Relaxed structures: Fr2RbH3

In Fr2RbH3, every Rb atom was replaced by Na, K or Cs. Each began in the structure of Fr2RbH3, and the atoms and the lattice relaxed within its symmetry.

Fr2RbH3 (I4/mmm), relaxed in LDA+SOC (our DFT code):
{"group": "I4/mmm", "cell": {"a": 4.294, "c": 18.158}, "sites": [["Fr", "4e", 0, 0, 0.3311], ["H", "2b", 0, 0, 0.5], ["H", "4e", 0, 0, 0.1572], ["Rb", "2a", 0, 0, 0]]}

Fr2RbH3 (I4/mmm), relaxed in r2SCAN+D3(BJ)-ATM (our DFT code):
{"group": "I4/mmm", "cell": {"a": 4.465, "c": 18.854}, "sites": [["Fr", "4e", 0, 0, 0.333], ["H", "2b", 0, 0, 0.5], ["H", "4e", 0, 0, 0.1573], ["Rb", "2a", 0, 0, 0]]}

Fr2NaH3 (I4/mmm), relaxed in PBEsol (VASP):
{"group": "I4/mmm", "cell": {"a": 4.246, "c": 17.308}, "sites": [["Fr", "4e", 0, 0, 0.3352], ["H", "2b", 0, 0, 0.5], ["H", "4e", 0, 0, 0.1332], ["Na", "2a", 0, 0, 0]]}

Fr2NaH3 (I4/mmm), relaxed in LDA+SOC (our DFT code):
{"group": "I4/mmm", "cell": {"a": 4.125, "c": 16.938}, "sites": [["Fr", "4e", 0, 0, 0.3329], ["H", "2b", 0, 0, 0.5], ["H", "4e", 0, 0, 0.1323], ["Na", "2a", 0, 0, 0]]}

Fr2KH3 (I4/mmm), relaxed in PBEsol (VASP):
{"group": "I4/mmm", "cell": {"a": 4.355, "c": 18.247}, "sites": [["Fr", "4e", 0, 0, 0.3323], ["H", "2b", 0, 0, 0.5], ["H", "4e", 0, 0, 0.1521], ["K", "2a", 0, 0, 0]]}

Fr2KH3 (I4/mmm), relaxed in LDA+SOC (our DFT code):
{"group": "I4/mmm", "cell": {"a": 4.235, "c": 17.797}, "sites": [["Fr", "4e", 0, 0, 0.3305], ["H", "2b", 0, 0, 0.5], ["H", "4e", 0, 0, 0.1505], ["K", "2a", 0, 0, 0]]}

Fr2CsH3 (I4/mmm), relaxed in PBEsol (VASP):
{"group": "I4/mmm", "cell": {"a": 4.475, "c": 18.948}, "sites": [["Cs", "2a", 0, 0, 0], ["Fr", "4e", 0, 0, 0.3336], ["H", "2b", 0, 0, 0.5], ["H", "4e", 0, 0, 0.1646]]}

Fr2CsH3 (I4/mmm), relaxed in LDA+SOC (our DFT code):
{"group": "I4/mmm", "cell": {"a": 4.356, "c": 18.469}, "sites": [["Cs", "2a", 0, 0, 0], ["Fr", "4e", 0, 0, 0.3333], ["H", "2b", 0, 0, 0.5], ["H", "4e", 0, 0, 0.1646]]}

Fr2CsH3 (I4/mmm), relaxed in r2SCAN+D3(BJ)-ATM (our DFT code):
{"group": "I4/mmm", "cell": {"a": 4.542, "c": 19.214}, "sites": [["Cs", "2a", 0, 0, 0], ["Fr", "4e", 0, 0, 0.3336], ["H", "2b", 0, 0, 0.5], ["H", "4e", 0, 0, 0.1644]]}

Fr2CsH3 (I4/mmm), held on the lattice of Fr2RbH3, relaxed in r2SCAN (our DFT code):
{"group": "I4/mmm", "cell": {"a": 4.503, "c": 19.012}, "sites": [["Cs", "2a", 0, 0, 0], ["Fr", "4e", 0, 0, 0.3333], ["H", "2b", 0, 0, 0.5], ["H", "4e", 0, 0, 0.1644]]}

Fr2CsH3 (I4/mmm), held on the lattice of Fr2RbH3, relaxed in PBEsol (VASP):
{"group": "I4/mmm", "cell": {"a": 4.412, "c": 18.632}, "sites": [["Cs", "2a", 0, 0, 0], ["Fr", "4e", 0, 0, 0.3334], ["H", "2b", 0, 0, 0.5], ["H", "4e", 0, 0, 0.1647]]}

Fr2CsH3 (I4/mmm), held on the lattice of Fr2RbH3, relaxed in LDA+SOC (our DFT code):
{"group": "I4/mmm", "cell": {"a": 4.296, "c": 18.157}, "sites": [["Cs", "2a", 0, 0, 0], ["Fr", "4e", 0, 0, 0.3331], ["H", "2b", 0, 0, 0.5], ["H", "4e", 0, 0, 0.1646]]}
